Relaxed structures from a DFT study of AlMe2(OiPr) adsorbed on dried amorphous SiO2, with strained, exposed Si and 1.4 free OH per nm²

They can include metastable forms and reference structures, such as a clean host or a free molecule. Learned potentials proposed many of the starting structures, and made any amorphous part.

A slab (AlC5H21O59Si29), relaxed in r2SCAN+rVV10 with the first 34 atoms held:
115
Lattice="12.0481 0 0 -0.1842 12.0409 0 0 0 34" pbc="T T F"
H 6.495 8.504 5
H 1.397 2.37 5.221
H 5.891 4.253 5.189
H 11.44 11.547 5.236
O 0.269 11.591 5.618
O 0.771 2.226 5.933
O 8.161 3.645 6.092
H 10.633 4.226 6.212
Si 6.606 3.958 6.436
Si 6.571 8.685 6.449
Si 0.771 0.764 6.654
O 7.192 10.182 6.744
H 2.94 4.14 6.884
Si 9.444 3.98 7.027
O 5.941 2.668 7.147
O 7.549 7.546 7.092
O 5.076 8.57 7.086
O 2.237 0.405 7.21
O 6.488 5.182 7.481
O 9.145 0.083 7.704
O 11.695 0.874 7.784
O 9.067 5.368 7.81
O 3.884 10.753 7.875
O 9.703 2.679 7.951
Si 7.654 6.183 7.968
Si 7.948 10.878 8
Si 3.326 0.06 8.346
Si 10.2 1.178 8.301
Si 4.285 9.267 8.312
O 8.806 9.659 8.647
O 2.967 8.441 8.835
O 6.863 11.426 9.101
O 5.329 9.28 9.562
O 2.308 11.819 9.685
Si 2.933 4.272 8.356
O 3 5.869 8.501
Si 5.335 2.518 8.646
O 4.485 1.144 8.65
O 4.3 3.696 8.998
O 1.7 3.607 9.212
O 7.37 6.439 9.534
Si 2.869 7.028 9.588
O 6.542 2.684 9.714
O 10.372 1.054 9.881
Si 9.182 9.543 10.249
O 1.432 6.806 10.306
O 4.15 7.064 10.599
O 9.086 3.211 10.672
O 9.058 8.01 10.74
O 10.611 10.138 10.701
Si 7.072 11.584 10.681
Si 1.316 3.274 10.772
Si 7.612 2.547 10.914
O 11.757 3.072 10.923
Si 5.055 8.387 10.93
O 7.965 0.959 10.987
Si 10.371 2.236 10.985
Si 7.769 7.058 10.963
O 8.06 10.373 11.055
Si 2.051 0.268 11.178
O 2.084 1.909 11.244
O 6.479 7.886 11.527
O 0.343 11.879 11.538
O 5.778 11.649 11.641
O 1.734 4.588 11.673
Si 1.236 6.147 11.776
O 8.16 5.928 12.044
O 4.234 9.276 11.985
Si 11.377 10.707 12.025
O 7.062 3.016 12.34
O 2.861 11.597 12.258
O 10.143 1.476 12.375
O 11.775 6.142 12.38
O 0.269 9.488 12.546
O 1.995 7.259 12.718
H 4.922 4.46 12.792
Si 3.622 10.365 13.012
O 10.295 11.228 13.171
Si 9.302 0.376 13.283
O 7.729 11.471 13.336
Si 6.117 11.895 13.255
Si 1.258 8.549 13.428
H 4.149 5.89 13.468
Si 8.559 5.537 13.558
C 4.521 4.889 13.714
O 6.272 1.33 13.86
Si 7.526 2.585 13.902
O 8.626 3.997 13.911
O 2.494 9.53 13.902
O 4.887 10.972 13.883
H 3.642 4.293 13.981
O 9.82 6.438 14.049
Si 11.449 6.421 13.968
O 8.754 1.524 14.348
O 0.188 7.787 14.435
O 7.254 6.068 14.52
H 7.04 7.008 14.48
H 11.552 4.404 14.901
O -0.026 5.242 14.922
Al 5.812 4.963 15.158
O 6.712 3.315 15.276
H 4.482 1.88 15.611
H 6.843 1.44 16.117
C 6.405 2.391 16.413
C 4.91 2.231 16.549
H 5.009 6.843 16.614
H 4.429 3.165 16.847
C 5.439 5.862 16.852
H 4.699 1.492 17.325
H 8.174 3.043 17.448
H 4.71 5.372 17.501
H 6.334 6.053 17.452
C 7.11 2.907 17.645
H 6.686 3.849 17.989
H 7.002 2.173 18.446

A slab (AlC5H21O59Si29), relaxed in r2SCAN+rVV10 with the first 34 atoms held:
115
Lattice="12.0481 0 0 -0.1842 12.0409 0 0 0 34" pbc="T T F"
H 6.495 8.504 5
H 1.397 2.37 5.221
H 5.891 4.253 5.189
H 11.44 11.547 5.236
O 0.269 11.591 5.618
O 0.771 2.226 5.933
O 8.161 3.645 6.092
H 10.633 4.226 6.212
Si 6.606 3.958 6.436
Si 6.571 8.685 6.449
Si 0.771 0.764 6.654
O 7.192 10.182 6.744
H 2.94 4.14 6.884
Si 9.444 3.98 7.027
O 5.941 2.668 7.147
O 7.549 7.546 7.092
O 5.076 8.57 7.086
O 2.237 0.405 7.21
O 6.488 5.182 7.481
O 9.145 0.083 7.704
O 11.695 0.874 7.784
O 9.067 5.368 7.81
O 3.884 10.753 7.875
O 9.703 2.679 7.951
Si 7.654 6.183 7.968
Si 7.948 10.878 8
Si 3.326 0.06 8.346
Si 10.2 1.178 8.301
Si 4.285 9.267 8.312
O 8.806 9.659 8.647
O 2.967 8.441 8.835
O 6.863 11.426 9.101
O 5.329 9.28 9.562
O 2.308 11.819 9.685
Si 2.942 4.27 8.355
O 3.012 5.868 8.492
O 4.484 1.143 8.649
Si 5.337 2.513 8.643
O 4.307 3.693 9.002
O 1.707 3.607 9.21
O 7.375 6.431 9.541
Si 2.873 7.024 9.579
O 6.559 2.659 9.69
O 10.371 1.061 9.883
Si 9.184 9.536 10.25
O 1.433 6.795 10.291
O 4.15 7.058 10.596
O 9.085 3.211 10.678
O 9.052 8.004 10.746
O 10.612 10.131 10.702
Si 7.075 11.576 10.682
Si 1.323 3.274 10.769
Si 7.612 2.541 10.904
O 11.762 3.083 10.916
Si 5.043 8.391 10.927
O 7.967 0.95 11.011
Si 10.377 2.243 10.99
Si 7.752 7.065 10.972
O 8.063 10.367 11.054
Si 2.046 0.264 11.179
O 2.083 1.907 11.244
O 6.467 7.905 11.521
O 0.34 11.873 11.537
O 5.777 11.622 11.636
O 1.764 4.586 11.668
Si 1.248 6.143 11.764
O 4.202 9.276 11.967
Si 11.363 10.711 12.032
O 8.097 5.956 12.095
O 7.017 3.029 12.301
O 2.858 11.604 12.265
O 10.16 1.493 12.385
O 11.794 6.118 12.374
O 0.25 9.488 12.563
O 2.002 7.261 12.701
Si 3.609 10.359 13.011
H 4.345 2.566 13.221
O 10.273 11.246 13.16
Si 9.275 0.402 13.274
H 4.619 4.318 13.256
O 7.725 11.457 13.344
Si 6.116 11.861 13.251
Si 1.253 8.543 13.423
Si 8.539 5.555 13.589
O 6.238 1.303 13.828
C 4.237 3.465 13.821
Si 7.41 2.597 13.873
O 2.484 9.527 13.9
O 4.883 10.945 13.88
H 3.174 3.639 14.002
O 8.527 4.014 13.966
O 9.849 6.402 14.035
Si 11.473 6.387 13.964
O 8.682 1.566 14.296
O 0.204 7.758 14.429
O 7.356 6.081 14.694
H 7.123 7.009 14.798
O 0 5.208 14.915
H 11.499 4.427 15.029
O 6.423 3.438 15.056
C 4.914 3.353 15.167
H 4.617 1.231 15.489
H 4.69 4.262 15.723
C 4.497 2.175 16.014
Al 7.146 4.798 16.12
H 3.445 2.303 16.276
H 9.219 3.345 16.589
H 5.024 6.242 16.7
H 9.61 5.05 16.768
H 5.07 2.143 16.942
C 8.834 4.299 16.958
C 5.815 5.705 17.232
H 5.316 5.029 17.934
H 6.335 6.444 17.854
H 8.739 4.224 18.045

A slab (AlC5H21O59Si29), relaxed in r2SCAN+rVV10 with the first 34 atoms held:
115
Lattice="12.0481 0 0 -0.1842 12.0409 0 0 0 34" pbc="T T F"
H 6.495 8.504 5
H 1.397 2.37 5.221
H 5.891 4.253 5.189
H 11.44 11.547 5.236
O 0.269 11.591 5.618
O 0.771 2.226 5.933
O 8.161 3.645 6.092
H 10.633 4.226 6.212
Si 6.606 3.958 6.436
Si 6.571 8.685 6.449
Si 0.771 0.764 6.654
O 7.192 10.182 6.744
H 2.94 4.14 6.884
Si 9.444 3.98 7.027
O 5.941 2.668 7.147
O 7.549 7.546 7.092
O 5.076 8.57 7.086
O 2.237 0.405 7.21
O 6.488 5.182 7.481
O 9.145 0.083 7.704
O 11.695 0.874 7.784
O 9.067 5.368 7.81
O 3.884 10.753 7.875
O 9.703 2.679 7.951
Si 7.654 6.183 7.968
Si 7.948 10.878 8
Si 3.326 0.06 8.346
Si 10.2 1.178 8.301
Si 4.285 9.267 8.312
O 8.806 9.659 8.647
O 2.967 8.441 8.835
O 6.863 11.426 9.101
O 5.329 9.28 9.562
O 2.308 11.819 9.685
Si 3.074 4.303 8.338
O 3.143 5.895 8.506
Si 5.379 2.49 8.628
O 4.481 1.148 8.672
O 4.418 3.713 9.021
O 1.85 3.623 9.155
O 6.742 2.617 9.471
O 7.348 6.411 9.542
Si 2.877 7.034 9.59
O 10.457 1.151 9.903
O 1.404 6.766 10.221
Si 9.128 9.456 10.236
O 10.624 9.99 10.486
O 11.817 3.339 10.594
Si 7.708 2.479 10.73
Si 1.384 3.347 10.682
O 4.08 7.127 10.68
Si 7.125 11.576 10.723
O 8.111 0.923 10.824
O 9.16 3.224 10.797
O 8.985 7.944 10.787
Si 10.568 2.397 10.94
Si 7.68 6.993 11.013
Si 5.014 8.441 10.967
Si 1.987 0.299 11.121
O 8.078 10.336 11.101
O 1.995 1.933 11.218
O 0.286 11.849 11.305
O 6.424 7.896 11.535
O 1.804 4.612 11.643
Si 1.176 6.125 11.695
Si 11.345 10.671 11.753
O 5.985 11.707 11.879
O 6.817 2.946 11.977
O 4.213 9.393 11.999
O 7.976 5.841 12.11
O 11.7 6.045 12.251
O 2.693 11.618 12.254
O 0.155 9.488 12.446
O 10.87 1.868 12.463
O 1.877 7.247 12.661
O 10.198 11.366 12.692
Si 3.443 10.395 13.022
Si 10.01 0.785 13.308
Si 1.088 8.514 13.346
O 8.562 1.476 13.352
Si 7.309 2.502 13.452
Si 5.952 11.891 13.548
Si 8.221 5.496 13.693
Si 11.348 6.245 13.849
O 2.315 9.498 13.846
O 6.132 1.478 13.968
O 9.766 5.955 14.016
O 4.543 11.143 13.96
O 7.849 3.926 14.073
H 0.735 0.042 14.259
O -0.034 7.718 14.277
O 7.196 11.203 14.266
O 7.232 6.35 14.647
H 7.399 7.292 14.729
O 0.029 5.116 14.765
O 10.13 0.492 14.941
H 9.564 9.206 14.914
H 0.005 2.399 15.019
H 11.854 10.666 15.046
H 0.889 5.337 15.125
C 0.18 11.677 15.206
Al 8.339 11.351 15.598
C 11.333 0.516 15.791
C 9.222 9.625 15.867
H 1.028 11.628 15.89
C 11.745 1.958 15.97
H 8.508 8.909 16.293
H 10.924 2.551 16.372
H 10.082 9.622 16.542
H 10.986 0.098 16.739
H 7.678 1.478 16.702
H 0.541 2.017 16.659
C 7.925 0.471 17.052
H 7.021 0.079 17.528
H 8.669 0.586 17.847

A slab (AlC5H21O59Si29), relaxed in r2SCAN+rVV10 with the first 34 atoms held:
115
Lattice="12.0481 0 0 -0.1842 12.0409 0 0 0 34" pbc="T T F"
H 6.495 8.504 5
H 1.397 2.37 5.221
H 5.891 4.253 5.189
H 11.44 11.547 5.236
O 0.269 11.591 5.618
O 0.771 2.226 5.933
O 8.161 3.645 6.092
H 10.633 4.226 6.212
Si 6.606 3.958 6.436
Si 6.571 8.685 6.449
Si 0.771 0.764 6.654
O 7.192 10.182 6.744
H 2.94 4.14 6.884
Si 9.444 3.98 7.027
O 5.941 2.668 7.147
O 7.549 7.546 7.092
O 5.076 8.57 7.086
O 2.237 0.405 7.21
O 6.488 5.182 7.481
O 9.145 0.083 7.704
O 11.695 0.874 7.784
O 9.067 5.368 7.81
O 3.884 10.753 7.875
O 9.703 2.679 7.951
Si 7.654 6.183 7.968
Si 7.948 10.878 8
Si 3.326 0.06 8.346
Si 10.2 1.178 8.301
Si 4.285 9.267 8.312
O 8.806 9.659 8.647
O 2.967 8.441 8.835
O 6.863 11.426 9.101
O 5.329 9.28 9.562
O 2.308 11.819 9.685
Si 2.937 4.264 8.379
Si 5.34 2.51 8.622
O 3.029 5.858 8.566
O 4.5 1.133 8.66
O 4.304 3.67 9.021
O 1.699 3.582 9.23
O 6.682 2.707 9.504
O 7.4 6.44 9.543
Si 2.875 7.042 9.63
O 10.354 0.994 9.884
Si 9.223 9.565 10.24
O 1.461 6.772 10.373
O 10.745 10.017 10.491
Si 7.682 2.633 10.745
O 4.131 7.134 10.667
Si 7.127 11.655 10.683
Si 1.34 3.209 10.791
O 9.219 3.177 10.787
O 9.04 8.053 10.777
O 7.962 1.061 10.97
O 11.808 2.901 11.018
Si 7.752 7.094 10.977
Si 5.063 8.444 10.957
Si 10.417 2.078 11.074
O 8.194 10.515 11.088
Si 2.071 0.248 11.173
O 2.15 1.878 11.255
O 6.494 7.97 11.5
O 0.378 11.799 11.457
O 1.745 4.509 11.701
O 5.829 11.795 11.663
Si 1.249 6.059 11.817
Si 11.643 10.408 11.793
O 6.915 3.322 11.97
O 0.742 9.255 12.004
O 4.343 9.391 12.034
O 8.056 5.993 12.111
O 11.757 6.065 12.35
O 2.868 11.626 12.276
O 10.202 1.214 12.45
O 2.063 7.047 12.844
Si 3.641 10.429 13.047
O 10.731 10.535 13.09
Si 6.182 0.178 13.258
Si 1.365 8.467 13.281
Si 7.152 3.024 13.534
O 7.616 11.931 13.536
Si 9.126 0.868 13.615
Si 8.149 5.919 13.733
O 6.047 1.767 13.756
Si 11.36 6.449 13.897
O 2.536 9.489 13.866
O 4.837 11.237 13.903
O 8.552 2.335 13.979
O 9.751 6.184 14.076
O 7.383 4.509 14.184
O 0.038 7.936 14.159
O 7.308 7.043 14.521
H 7.785 7.818 14.838
Al 10.708 10.584 14.833
O 9.996 0.294 14.914
O 0.055 5.486 14.977
H 8.4 9.593 14.991
H 0.999 11.613 15.139
H 11.688 4.64 15.155
H 9.591 8.385 15.554
C 9.303 9.438 15.597
C 0.351 10.972 15.748
H 9.896 2.856 15.963
H 0.931 10.077 15.984
H 7.712 1.459 16.199
H 11.461 2.037 16.228
C 9.756 0.734 16.32
H 7.681 11.744 16.44
C 10.413 2.08 16.528
H 9.036 9.645 16.637
C 8.291 0.675 16.688
H 0.209 11.493 16.7
H 10.108 12.021 16.898
H 10.37 2.339 17.587
H 8.202 0.819 17.766

The free adsorbate (AlC5H13O), relaxed in r2SCAN+rVV10:
20
AlC5H13O
Al -0.322 0.929 -0.915
C -0.694 1.508 -2.731
H -0.155 2.427 -2.979
H -1.756 1.736 -2.863
H -0.426 0.752 -3.471
C -0.542 2.088 0.638
H -1.163 2.96 0.418
H 0.427 2.467 0.977
H -0.985 1.572 1.493
C -0.638 -2.049 1.004
C 0.6 -1.561 0.267
C 1.609 -0.931 1.214
O 0.234 -0.664 -0.759
H -0.38 -2.806 1.747
H -1.351 -2.481 0.301
H -1.121 -1.215 1.52
H 1.074 -2.422 -0.222
H 2.476 -0.567 0.66
H 1.159 -0.09 1.748
H 1.956 -1.656 1.953
